Relaxed structures from a DFT study of NiCp2 adsorbed on Ni-terminated δ-Ni2Si(100) (axes b < a < c) precovered with 6.4 CH3 per nm²

They can include metastable forms and reference structures, such as a clean host or a free molecule. Learned potentials proposed many of the starting structures, and made any amorphous part.

A slab (C20H40Ni73Si36), relaxed in rev-vdW-DF2 with the first 48 atoms held:
169
Lattice="13.1821 0 0 -5.6624 11.904 0 0 0 27.5" pbc="T T F"
Ni -0.02 1.707 6
Ni 10.021 3.691 6
Ni 6.881 5.675 6
Ni 3.74 7.659 6
Ni 0.599 9.643 6
Ni -2.542 11.627 6
Ni 4.464 1.849 6.646
Ni 1.323 3.833 6.646
Ni -1.818 5.817 6.646
Ni 8.223 7.801 6.646
Ni 5.083 9.785 6.646
Ni 1.942 11.769 6.646
Si 8.826 1.8 6.872
Si 5.686 3.784 6.872
Si 2.545 5.768 6.872
Si -0.596 7.752 6.872
Si -3.737 9.736 6.872
Si 6.305 11.72 6.872
Si 2.235 1.8 7.232
Si -0.905 3.784 7.232
Si 9.136 5.768 7.232
Si 5.995 7.752 7.232
Si 2.854 9.736 7.232
Si -0.286 11.72 7.232
Ni 11.055 1.849 7.459
Ni 7.914 3.833 7.459
Ni 4.773 5.817 7.459
Ni 1.632 7.801 7.459
Ni -1.508 9.785 7.459
Ni -4.649 11.769 7.459
Ni 6.571 1.707 8.104
Ni 3.43 3.691 8.104
Ni 0.289 5.675 8.104
Ni -2.851 7.659 8.104
Ni 7.19 9.643 8.104
Ni 4.049 11.627 8.104
Ni 3.47 0.277 8.508
Ni 0.33 2.261 8.508
Ni 10.371 4.245 8.508
Ni 7.23 6.229 8.508
Ni 4.09 8.213 8.508
Ni 0.949 10.197 8.508
Ni 12.169 0.135 9.154
Ni 9.028 2.119 9.154
Ni 5.887 4.103 9.154
Ni 2.747 6.087 9.154
Ni -0.394 8.071 9.154
Ni -3.535 10.055 9.154
Si 7.794 0.171 9.334
Si 5.278 10.088 9.336
Si 4.653 2.157 9.377
Si 1.533 4.143 9.351
Si -1.628 6.142 9.368
Si 8.42 8.104 9.377
Si 11.246 2.153 9.729
Si 1.203 0.171 9.776
Si 8.105 4.136 9.779
Si 4.954 6.114 9.786
Si 1.803 8.075 9.8
Si -1.314 10.076 9.786
Ni -0.709 4.096 9.9
Ni 3.038 10.024 9.924
Ni 5.572 0.109 9.976
Ni 2.412 2.088 9.999
Ni 9.322 6.052 10.003
Ni 6.173 8.054 9.977
Ni 10.046 0.254 10.523
Ni 6.884 2.246 10.546
Ni -2.522 8.184 10.549
Ni 7.535 10.159 10.543
Ni 3.778 4.204 10.556
Ni 0.599 6.186 10.606
Ni -0.074 1.77 11.025
Ni 10.098 3.671 11.014
Ni 6.925 5.764 10.98
Ni 3.768 7.756 10.994
Ni 0.682 9.724 10.985
Ni -2.482 11.702 10.98
Ni 4.473 1.801 11.635
Ni 1.315 3.778 11.583
Ni -1.869 5.789 11.617
Ni 8.166 7.797 11.636
Ni 5.045 9.795 11.597
Ni 1.964 11.747 11.593
Si 8.829 1.781 11.976
Si -3.771 9.685 12.048
Si 6.278 11.718 11.979
Si 5.653 3.715 12.102
Si 2.487 5.683 12.099
Si -0.92 3.776 12.215
Ni 7.911 3.846 12.201
Ni 4.755 5.809 12.209
Si -0.667 7.64 12.183
Ni -1.49 9.763 12.198
Ni -4.642 11.762 12.195
Ni 1.593 7.767 12.27
Si 2.874 9.775 12.344
Si 2.29 1.817 12.414
Si 9.129 5.832 12.414
Si 5.974 7.798 12.394
Si -0.234 11.735 12.397
Ni 11.054 1.856 12.534
Ni 6.671 1.707 12.931
Ni 7.129 9.736 12.929
Ni 4.12 11.752 12.931
Ni 3.474 3.72 12.959
Ni 0.283 5.613 13.045
Ni -2.876 7.75 12.959
C 1.619 0.969 14.049
H 8.083 3.93 14.079
C 8.703 4.872 14.06
H 4.954 5.918 14.089
C 5.508 6.899 14.06
H 1.748 8.129 14.141
C 2.402 9.045 14.081
H -1.469 9.974 14.08
C -0.837 10.905 14.054
H -4.565 11.87 14.057
C 10.555 1.101 14.398
H 0.908 1.664 14.517
H 9.676 4.601 14.494
H 6.462 6.706 14.569
H 3.329 8.798 14.616
H 1.855 9.828 14.627
H 0.057 10.67 14.646
H -1.43 11.674 14.569
H 9.996 0.155 14.725
H 2.5 0.823 14.69
H 0.979 3.655 14.655
H 8.167 5.576 14.711
H 4.906 7.598 14.655
C 0.322 4.504 14.816
C -3.199 8.159 14.848
C 6.73 9.825 14.832
H 11.543 0.999 14.872
C 6.839 1.44 14.854
H 9.985 1.921 14.857
C 3.647 3.649 14.911
C 0.826 5.833 15.03
H -3.649 9.153 14.983
H 7.322 0.484 15.108
H 1.888 6.072 15.057
H 5.655 9.787 15.061
H 4.665 3.308 15.152
H 7.145 10.759 15.246
H 5.827 1.465 15.289
H 7.437 2.262 15.282
H 3.502 4.656 15.334
H 9.313 7.408 15.295
H 7.236 8.963 15.296
H 2.925 2.964 15.383
H -2.222 8.134 15.352
H -1.579 3.525 15.572
C -0.929 4.4 15.581
C -0.144 6.519 15.891
C -1.302 5.697 16.049
H -0.08 7.57 16.174
H -2.272 6.004 16.431
Ni 0.045 5.001 17.285
H 1.57 2.652 17.726
H 2.796 5.043 18.012
C 1.168 3.525 18.234
C 1.811 4.777 18.387
H -0.866 2.816 18.908
C -0.129 3.615 18.867
C 0.903 5.647 19.094
H 1.098 6.686 19.349
C -0.263 4.905 19.442
H -1.128 5.285 19.977

A slab (C20H40Ni73Si36), relaxed in rev-vdW-DF2 with the first 48 atoms held:
169
Lattice="13.1821 0 0 -5.6624 11.904 0 0 0 27.5" pbc="T T F"
Ni -0.02 1.707 6
Ni 10.021 3.691 6
Ni 6.881 5.675 6
Ni 3.74 7.659 6
Ni 0.599 9.643 6
Ni -2.542 11.627 6
Ni 4.464 1.849 6.646
Ni 1.323 3.833 6.646
Ni -1.818 5.817 6.646
Ni 8.223 7.801 6.646
Ni 5.083 9.785 6.646
Ni 1.942 11.769 6.646
Si 8.826 1.8 6.872
Si 5.686 3.784 6.872
Si 2.545 5.768 6.872
Si -0.596 7.752 6.872
Si -3.737 9.736 6.872
Si 6.305 11.72 6.872
Si 2.235 1.8 7.232
Si -0.905 3.784 7.232
Si 9.136 5.768 7.232
Si 5.995 7.752 7.232
Si 2.854 9.736 7.232
Si -0.286 11.72 7.232
Ni 11.055 1.849 7.459
Ni 7.914 3.833 7.459
Ni 4.773 5.817 7.459
Ni 1.632 7.801 7.459
Ni -1.508 9.785 7.459
Ni -4.649 11.769 7.459
Ni 6.571 1.707 8.104
Ni 3.43 3.691 8.104
Ni 0.289 5.675 8.104
Ni -2.851 7.659 8.104
Ni 7.19 9.643 8.104
Ni 4.049 11.627 8.104
Ni 3.47 0.277 8.508
Ni 0.33 2.261 8.508
Ni 10.371 4.245 8.508
Ni 7.23 6.229 8.508
Ni 4.09 8.213 8.508
Ni 0.949 10.197 8.508
Ni 12.169 0.135 9.154
Ni 9.028 2.119 9.154
Ni 5.887 4.103 9.154
Ni 2.747 6.087 9.154
Ni -0.394 8.071 9.154
Ni -3.535 10.055 9.154
Si 7.815 0.168 9.346
Si 4.66 2.167 9.312
Si 1.512 4.139 9.325
Si -1.627 6.114 9.345
Si 8.418 8.103 9.298
Si 5.266 10.092 9.327
Si -1.324 10.107 9.743
Si 1.204 0.157 9.779
Si 11.247 2.153 9.781
Si 8.087 4.124 9.798
Si 4.963 6.1 9.782
Si 1.83 8.11 9.775
Ni 5.572 0.132 9.898
Ni 2.429 2.092 9.934
Ni 9.309 6.063 9.946
Ni 6.194 8.045 9.927
Ni -0.72 4.075 9.991
Ni 3.038 10.012 10.004
Ni 10.039 0.255 10.534
Ni 3.751 4.206 10.537
Ni 0.612 6.209 10.521
Ni -2.492 8.186 10.519
Ni 7.501 10.161 10.527
Ni 6.914 2.212 10.595
Ni 0.056 1.736 11.027
Ni 10.061 3.804 10.978
Ni 3.839 7.692 11.026
Ni 0.541 9.711 11.021
Ni 6.893 5.75 11.05
Ni -2.523 11.645 11.078
Ni 4.437 1.851 11.545
Ni 1.315 3.818 11.564
Ni -1.837 5.821 11.608
Ni 8.23 7.81 11.55
Ni 5.121 9.744 11.567
Ni 1.933 11.702 11.578
Si -3.73 9.714 11.947
Si 2.507 5.722 11.979
Si -0.614 7.733 12.002
Si 6.272 11.686 11.999
Si 8.766 1.695 12.083
Si 5.669 3.71 12.075
Ni 11.026 1.862 12.187
Ni 1.644 7.807 12.167
Si -0.303 11.727 12.207
Si 2.214 1.818 12.317
Ni 7.918 3.792 12.261
Si 6.028 7.738 12.341
Si -0.884 3.835 12.401
Ni 4.753 5.774 12.357
Si 9.162 5.838 12.357
Si 2.932 9.752 12.407
Ni -4.674 11.738 12.362
Ni -1.501 9.79 12.511
Ni 0.32 5.72 12.904
Ni -2.798 7.789 12.922
Ni 4.121 11.627 12.922
Ni 6.55 1.666 13.028
Ni 3.497 3.793 12.991
Ni 7.297 9.736 12.979
C 11.772 2.927 14.045
H 1.736 7.903 14.033
C 2.31 8.874 14.039
H 11.125 2.003 14.052
H 8.135 4.061 14.107
C 8.68 5.05 14.068
C 2.452 2.119 14.226
H 1.059 0.051 14.333
H 4.581 6.154 14.309
C 6.226 8.079 14.258
C 4.122 5.146 14.417
C -1.929 9.006 14.374
C -5.182 11.008 14.425
H 2.929 1.219 14.634
H -0.487 2.635 14.562
H 3.111 2.96 14.589
H 11.226 3.666 14.647
H 9.612 4.893 14.63
H 8.032 5.759 14.602
H 3.21 8.662 14.635
H 6.852 8.943 14.614
H 1.659 9.584 14.57
H 1.263 11.512 14.633
H 1.476 2.294 14.699
H 6.694 7.197 14.716
H -2.577 8.115 14.701
H 5.234 8.249 14.697
C 6.473 0.58 14.811
H -0.946 8.812 14.825
H 8.342 1.783 14.938
H 3.164 5.326 14.931
C 0.255 5.608 14.851
H -2.406 9.875 14.851
C 4.264 11.402 14.859
C 7.253 1.776 14.976
H 4.807 4.563 15.048
H -4.55 10.335 15.026
H 7.086 11.274 14.975
H 4.796 10.473 15.117
H 0.692 4.663 15.212
H -0.786 5.681 15.204
H 10.488 0.348 15.285
H 0.831 6.448 15.275
H 3.267 11.374 15.323
C 5.295 0.723 15.684
H -1.176 11.898 15.735
C 6.514 2.634 15.914
C 5.226 2.067 16.167
H 6.813 3.647 16.185
H 4.367 2.562 16.617
Ni 6.47 1.121 17.324
H 2.482 10.736 17.574
H 9.185 1.263 18.126
C 2.007 11.523 18.154
C 8.212 0.894 18.443
H -0.002 10.642 18.662
C 0.688 11.479 18.73
C 7.247 1.622 19.238
C 6.124 0.788 19.452
H 7.376 2.635 19.613
H 5.222 1.048 19.998

A slab (C20H40Ni73Si36), relaxed in rev-vdW-DF2 with the first 48 atoms held:
169
Lattice="13.1821 0 0 -5.6624 11.904 0 0 0 27.5" pbc="T T F"
Ni -0.02 1.707 6
Ni 10.021 3.691 6
Ni 6.881 5.675 6
Ni 3.74 7.659 6
Ni 0.599 9.643 6
Ni -2.542 11.627 6
Ni 4.464 1.849 6.646
Ni 1.323 3.833 6.646
Ni -1.818 5.817 6.646
Ni 8.223 7.801 6.646
Ni 5.083 9.785 6.646
Ni 1.942 11.769 6.646
Si 8.826 1.8 6.872
Si 5.686 3.784 6.872
Si 2.545 5.768 6.872
Si -0.596 7.752 6.872
Si -3.737 9.736 6.872
Si 6.305 11.72 6.872
Si 2.235 1.8 7.232
Si -0.905 3.784 7.232
Si 9.136 5.768 7.232
Si 5.995 7.752 7.232
Si 2.854 9.736 7.232
Si -0.286 11.72 7.232
Ni 11.055 1.849 7.459
Ni 7.914 3.833 7.459
Ni 4.773 5.817 7.459
Ni 1.632 7.801 7.459
Ni -1.508 9.785 7.459
Ni -4.649 11.769 7.459
Ni 6.571 1.707 8.104
Ni 3.43 3.691 8.104
Ni 0.289 5.675 8.104
Ni -2.851 7.659 8.104
Ni 7.19 9.643 8.104
Ni 4.049 11.627 8.104
Ni 3.47 0.277 8.508
Ni 0.33 2.261 8.508
Ni 10.371 4.245 8.508
Ni 7.23 6.229 8.508
Ni 4.09 8.213 8.508
Ni 0.949 10.197 8.508
Ni 12.169 0.135 9.154
Ni 9.028 2.119 9.154
Ni 5.887 4.103 9.154
Ni 2.747 6.087 9.154
Ni -0.394 8.071 9.154
Ni -3.535 10.055 9.154
Si 8.423 8.11 9.345
Si 5.275 10.097 9.339
Si 7.799 0.167 9.371
Si 4.656 2.155 9.353
Si 1.515 4.141 9.359
Si -1.627 6.126 9.383
Si 4.962 6.118 9.741
Si 1.197 0.153 9.782
Si 11.243 2.147 9.773
Si 8.099 4.139 9.779
Si 1.825 8.092 9.786
Si -1.323 10.081 9.78
Ni 6.189 8.057 9.941
Ni 5.556 0.118 9.979
Ni 2.415 2.089 9.957
Ni -0.713 4.077 9.98
Ni 9.316 6.063 9.984
Ni 3.041 10.019 9.976
Ni 10.029 0.258 10.546
Ni 6.923 2.211 10.54
Ni 3.754 4.213 10.527
Ni 0.595 6.197 10.581
Ni -2.508 8.177 10.554
Ni 7.526 10.174 10.566
Ni 0.053 1.785 10.977
Ni 10.077 3.789 10.962
Ni 6.85 5.745 11.029
Ni 3.822 7.649 11.043
Ni 0.645 9.736 10.967
Ni -2.502 11.707 10.987
Ni 4.425 1.83 11.616
Ni 1.317 3.82 11.635
Ni 8.2 7.757 11.578
Ni 5.05 9.748 11.567
Ni 1.91 11.737 11.629
Ni -1.834 5.783 11.655
Si 5.67 3.743 11.949
Si 2.513 5.745 12.009
Si 8.773 1.713 12.101
Si -0.648 7.68 12.079
Si -3.782 9.668 12.058
Si 6.258 11.649 12.056
Ni 11.043 1.843 12.165
Ni 7.928 3.811 12.191
Ni 1.61 7.821 12.187
Ni -1.514 9.77 12.213
Ni -4.665 11.75 12.261
Si 2.249 1.848 12.386
Si -0.878 3.809 12.393
Ni 4.754 5.776 12.436
Si 9.157 5.792 12.402
Si 5.974 7.721 12.351
Si 2.878 9.781 12.388
Si -0.281 11.75 12.407
Ni 6.547 1.766 12.927
Ni 3.497 3.787 12.942
Ni 7.171 9.638 12.895
Ni 4.102 11.647 12.944
Ni -2.876 7.728 12.962
Ni 0.329 5.704 13.051
H 11.048 1.926 13.967
C 11.677 2.873 13.983
C 8.543 4.938 14.047
H 1.14 0.058 14.111
C 1.741 1.023 14.078
H 8.015 3.941 14.061
H 1.62 8.088 14.065
C 2.372 8.918 14.054
H -1.434 9.923 14.09
C -0.807 10.86 14.064
C 4.549 4.981 14.33
C 6.309 8.246 14.252
H 11.066 3.591 14.542
H 7.857 5.642 14.538
H 3.279 8.533 14.538
H 2.663 0.8 14.632
H 1.139 1.753 14.636
H -0.616 2.594 14.561
H 6.885 9.191 14.576
H 0.123 10.611 14.591
H -1.374 11.598 14.646
H 3.948 4.079 14.699
H 5.572 4.772 14.672
H 9.44 4.79 14.665
H 6.861 7.425 14.727
H 5.325 8.366 14.728
H 1.926 9.711 14.672
H 2.169 6.232 14.818
C 6.328 1.748 14.864
C 1.225 5.711 14.95
H 4.144 5.838 14.889
H -0.191 7.445 14.919
C -3.208 8.028 14.873
C 4.166 11.497 14.889
C -0.048 6.369 15.014
H -3.753 8.969 15.049
H 5.267 1.758 15.159
H 4.469 10.492 15.219
H 10.546 0.324 15.298
H 6.813 0.845 15.267
H 6.822 2.639 15.287
H 9.398 7.205 15.325
H 3.161 11.724 15.282
H -2.229 8.098 15.375
C 1.145 4.549 15.848
C -0.878 5.595 15.946
H 1.939 3.813 15.97
H -1.922 5.818 16.161
C -0.2 4.389 16.298
H -0.627 3.52 16.794
Ni 0.587 5.799 17.394
H 1.679 8.435 17.529
C 1.407 7.583 18.148
H 3.264 6.328 18.154
C 2.233 6.472 18.471
H -0.752 7.967 18.632
C 0.124 7.328 18.726
C 1.489 5.58 19.333
C 0.197 6.117 19.502
H 1.862 4.649 19.751
H -0.618 5.676 20.068

A slab (C20H40Ni73Si36), relaxed in rev-vdW-DF2 with the first 48 atoms held:
169
Lattice="13.1821 0 0 -5.6624 11.904 0 0 0 27.5" pbc="T T F"
Ni -0.02 1.707 6
Ni 10.021 3.691 6
Ni 6.881 5.675 6
Ni 3.74 7.659 6
Ni 0.599 9.643 6
Ni -2.542 11.627 6
Ni 4.464 1.849 6.646
Ni 1.323 3.833 6.646
Ni -1.818 5.817 6.646
Ni 8.223 7.801 6.646
Ni 5.083 9.785 6.646
Ni 1.942 11.769 6.646
Si 8.826 1.8 6.872
Si 5.686 3.784 6.872
Si 2.545 5.768 6.872
Si -0.596 7.752 6.872
Si -3.737 9.736 6.872
Si 6.305 11.72 6.872
Si 2.235 1.8 7.232
Si -0.905 3.784 7.232
Si 9.136 5.768 7.232
Si 5.995 7.752 7.232
Si 2.854 9.736 7.232
Si -0.286 11.72 7.232
Ni 11.055 1.849 7.459
Ni 7.914 3.833 7.459
Ni 4.773 5.817 7.459
Ni 1.632 7.801 7.459
Ni -1.508 9.785 7.459
Ni -4.649 11.769 7.459
Ni 6.571 1.707 8.104
Ni 3.43 3.691 8.104
Ni 0.289 5.675 8.104
Ni -2.851 7.659 8.104
Ni 7.19 9.643 8.104
Ni 4.049 11.627 8.104
Ni 3.47 0.277 8.508
Ni 0.33 2.261 8.508
Ni 10.371 4.245 8.508
Ni 7.23 6.229 8.508
Ni 4.09 8.213 8.508
Ni 0.949 10.197 8.508
Ni 12.169 0.135 9.154
Ni 9.028 2.119 9.154
Ni 5.887 4.103 9.154
Ni 2.747 6.087 9.154
Ni -0.394 8.071 9.154
Ni -3.535 10.055 9.154
Si 7.798 0.168 9.326
Si 1.523 4.145 9.35
Si 5.278 10.087 9.345
Si 4.647 2.159 9.357
Si -1.625 6.137 9.373
Si 8.422 8.104 9.384
Si 11.251 2.151 9.731
Si 1.199 0.169 9.784
Si 8.112 4.138 9.766
Si 4.954 6.117 9.78
Si 1.808 8.084 9.792
Si -1.324 10.069 9.79
Ni 5.571 0.112 9.949
Ni 3.035 10.02 9.936
Ni 2.41 2.092 9.985
Ni -0.711 4.099 9.953
Ni 9.322 6.053 9.994
Ni 6.177 8.054 9.983
Ni 10.048 0.234 10.517
Ni 6.873 2.242 10.526
Ni 7.538 10.149 10.546
Ni 3.768 4.216 10.553
Ni 0.615 6.209 10.583
Ni -2.527 8.18 10.608
Ni -0.061 1.776 11.034
Ni 10.12 3.685 11.021
Ni 6.92 5.774 10.967
Ni 3.771 7.752 10.987
Ni 0.66 9.718 10.987
Ni -2.474 11.705 10.974
Ni 4.455 1.827 11.611
Ni 1.307 3.787 11.579
Ni -1.874 5.796 11.623
Ni 8.193 7.768 11.649
Ni 5.047 9.773 11.608
Ni 1.953 11.74 11.585
Si 8.814 1.765 11.932
Si 6.288 11.682 11.984
Si 5.631 3.721 12.092
Ni 7.898 3.839 12.128
Si 2.494 5.69 12.107
Si -0.655 7.67 12.149
Si -3.78 9.661 12.081
Ni 4.76 5.815 12.201
Ni -1.512 9.765 12.223
Ni -4.632 11.752 12.194
Si -0.927 3.747 12.346
Ni 1.609 7.777 12.268
Si -0.242 11.77 12.335
Si 2.269 1.821 12.403
Ni 11.03 1.807 12.445
Si 9.143 5.809 12.421
Si 6.003 7.791 12.409
Si 2.869 9.77 12.367
Ni 6.666 1.737 12.917
Ni 0.272 5.649 12.919
Ni 7.164 9.715 12.941
Ni 4.101 11.726 12.925
Ni 3.436 3.727 12.951
Ni -2.837 7.715 13.111
H 7.996 3.784 13.928
C 8.62 4.729 13.975
H -1.337 10.052 14.044
C -0.768 11.016 14.015
C 1.656 0.969 14.051
H 4.88 5.943 14.079
C 5.491 6.89 14.062
H 1.773 8.019 14.126
C 2.374 8.982 14.079
H -4.54 11.879 14.066
C 10.57 1.121 14.343
C -0.552 4.212 14.253
H 9.565 4.399 14.424
H 0.974 1.672 14.548
H -1.389 11.754 14.538
H 0.047 5.138 14.589
H 6.426 6.639 14.582
H 3.301 8.768 14.629
H 1.776 9.721 14.63
H 0.151 10.832 14.587
H 9.991 0.195 14.696
H 2.552 0.822 14.669
H 0.003 3.368 14.681
H 8.053 5.367 14.664
H 4.919 7.613 14.658
H 11.561 1.01 14.808
H 10.027 1.963 14.794
H -1.521 4.323 14.755
C 6.812 1.526 14.85
C 3.326 3.661 14.897
C 6.832 9.798 14.865
H 8.592 7.374 15.014
C -2.758 8.6 15.022
H -3.234 9.579 14.952
H 7.249 0.555 15.128
C -3.503 7.383 15.059
H 5.755 9.812 15.095
H 2.28 3.616 15.239
H 5.797 1.609 15.271
H 7.44 2.325 15.279
H 3.867 2.772 15.257
H 3.798 4.562 15.322
H 7.287 10.715 15.277
H 7.288 8.923 15.356
C -1.542 8.386 15.832
C -2.756 6.469 15.946
H -0.725 9.098 15.926
H 10.13 5.447 16.173
C -1.458 7.009 16.199
H -0.587 6.484 16.586
Ni -2.671 7.861 17.462
H 8.007 9.16 17.88
C 8.881 8.787 18.41
H -2.891 10.53 18.377
C -3.096 9.5 18.663
H 8.352 6.649 18.844
C 9.072 7.461 18.909
C -2.202 8.644 19.41
C -2.831 7.394 19.57
H -1.21 8.918 19.758
H -2.415 6.518 20.059

A slab (C20H40Ni73Si36, net moment 1.9 μB), relaxed in rev-vdW-DF2 with the first 48 atoms held:
169
Lattice="13.1821 0 0 -5.6624 11.904 0 0 0 27.5" pbc="T T F"
Ni -0.02 1.707 6
Ni 10.021 3.691 6
Ni 6.881 5.675 6
Ni 3.74 7.659 6
Ni 0.599 9.643 6
Ni -2.542 11.627 6
Ni 4.464 1.849 6.646
Ni 1.323 3.833 6.646
Ni -1.818 5.817 6.646
Ni 8.223 7.801 6.646
Ni 5.083 9.785 6.646
Ni 1.942 11.769 6.646
Si 8.826 1.8 6.872
Si 5.686 3.784 6.872
Si 2.545 5.768 6.872
Si -0.596 7.752 6.872
Si -3.737 9.736 6.872
Si 6.305 11.72 6.872
Si 2.235 1.8 7.232
Si -0.905 3.784 7.232
Si 9.136 5.768 7.232
Si 5.995 7.752 7.232
Si 2.854 9.736 7.232
Si -0.286 11.72 7.232
Ni 11.055 1.849 7.459
Ni 7.914 3.833 7.459
Ni 4.773 5.817 7.459
Ni 1.632 7.801 7.459
Ni -1.508 9.785 7.459
Ni -4.649 11.769 7.459
Ni 6.571 1.707 8.104
Ni 3.43 3.691 8.104
Ni 0.289 5.675 8.104
Ni -2.851 7.659 8.104
Ni 7.19 9.643 8.104
Ni 4.049 11.627 8.104
Ni 3.47 0.277 8.508
Ni 0.33 2.261 8.508
Ni 10.371 4.245 8.508
Ni 7.23 6.229 8.508
Ni 4.09 8.213 8.508
Ni 0.949 10.197 8.508
Ni 12.169 0.135 9.154
Ni 9.028 2.119 9.154
Ni 5.887 4.103 9.154
Ni 2.747 6.087 9.154
Ni -0.394 8.071 9.154
Ni -3.535 10.055 9.154
Si 7.801 0.172 9.323
Si 4.65 2.163 9.35
Si 1.526 4.136 9.348
Si -1.625 6.125 9.317
Si 8.414 8.102 9.349
Si 5.272 10.087 9.354
Si 11.244 2.155 9.742
Si -1.313 10.088 9.741
Si 1.208 0.173 9.783
Si 8.105 4.123 9.79
Si 4.961 6.114 9.783
Si 1.813 8.098 9.789
Ni 5.578 0.124 9.947
Ni -0.715 4.098 9.946
Ni 2.413 2.082 9.997
Ni 9.321 6.048 9.95
Ni 6.183 8.05 9.989
Ni 3.028 10.023 9.956
Ni 10.053 0.243 10.523
Ni -2.53 8.19 10.52
Ni 7.517 10.163 10.529
Ni 6.88 2.253 10.562
Ni 3.768 4.222 10.555
Ni 0.649 6.188 10.559
Ni -0.06 1.789 11.031
Ni 10.088 3.7 11.039
Ni 6.949 5.759 10.979
Ni 3.786 7.754 10.981
Ni 0.579 9.706 11.04
Ni -2.452 11.626 11.029
Ni 4.433 1.815 11.584
Ni 1.298 3.795 11.581
Ni -1.855 5.806 11.559
Ni 8.22 7.78 11.615
Ni 5.063 9.77 11.622
Ni 1.948 11.723 11.567
Si 8.788 1.76 11.979
Si -0.613 7.705 11.971
Si -3.763 9.699 11.994
Si 6.281 11.679 11.995
Si 5.624 3.706 12.115
Si 2.505 5.684 12.102
Ni 7.885 3.824 12.245
Ni 4.774 5.813 12.195
Ni 1.637 7.772 12.246
Ni -4.648 11.773 12.176
Si -0.937 3.76 12.345
Si -0.301 11.68 12.337
Si 2.256 1.837 12.403
Ni 11.025 1.812 12.423
Si 9.16 5.819 12.366
Si 6.023 7.79 12.409
Ni -1.53 9.743 12.423
Si 2.888 9.77 12.381
Ni 6.582 1.669 12.884
Ni 0.255 5.679 12.886
Ni -2.776 7.742 12.926
Ni 7.221 9.69 12.92
Ni 4.088 11.728 12.933
Ni 3.436 3.725 12.955
C 1.692 0.939 14.043
C 8.714 4.959 14.043
H -4.57 11.889 14.047
H 8.075 4.017 14.068
H 4.863 5.957 14.07
C 5.473 6.905 14.056
H 1.756 7.988 14.096
C 2.315 8.979 14.07
C 5.669 0.303 14.243
C -0.587 4.285 14.249
C 10.621 1.118 14.329
C -1.974 9.064 14.329
H 9.648 4.662 14.54
H 2.611 0.702 14.599
H 6.291 1.213 14.568
H 1.085 1.663 14.604
H 0.006 5.219 14.572
H 6.394 6.666 14.606
H 4.881 7.639 14.619
H 1.649 9.694 14.57
H 10.003 0.214 14.684
H 4.678 0.479 14.683
H -0.036 3.45 14.703
H -1.562 4.402 14.74
H 8.164 5.673 14.673
H -2.539 8.128 14.684
H 3.214 8.807 14.68
H 0.497 11.359 14.739
H 11.612 0.961 14.779
H 10.126 1.986 14.789
H -0.978 8.968 14.786
H -2.526 9.899 14.784
C 3.245 3.678 14.899
C 7.157 9.578 14.867
H 2.182 3.697 15.186
H 7.621 8.643 15.216
H 6.114 9.625 15.218
H 3.706 2.765 15.311
H 5.972 3.413 15.321
H 3.74 4.557 15.345
H 7.714 10.431 15.289
H 8.028 1.853 16.158
C 6.571 3.563 16.218
C 7.654 2.743 16.659
H 4.248 0.72 17.006
H 5.649 5.4 17.116
C 6.404 4.618 17.164
C 8.15 3.288 17.881
C 4.545 1.169 17.951
Ni 6.069 2.704 18.115
H 3.183 2.943 18.104
C 7.377 4.446 18.192
C 3.979 2.341 18.535
H 8.961 2.88 18.478
H 0.559 11.745 18.631
C 5.588 0.706 18.807
H 7.496 5.076 19.071
C 4.672 2.603 19.754
C 5.668 1.593 19.921
H 4.487 3.435 20.428
H 6.373 1.52 20.746
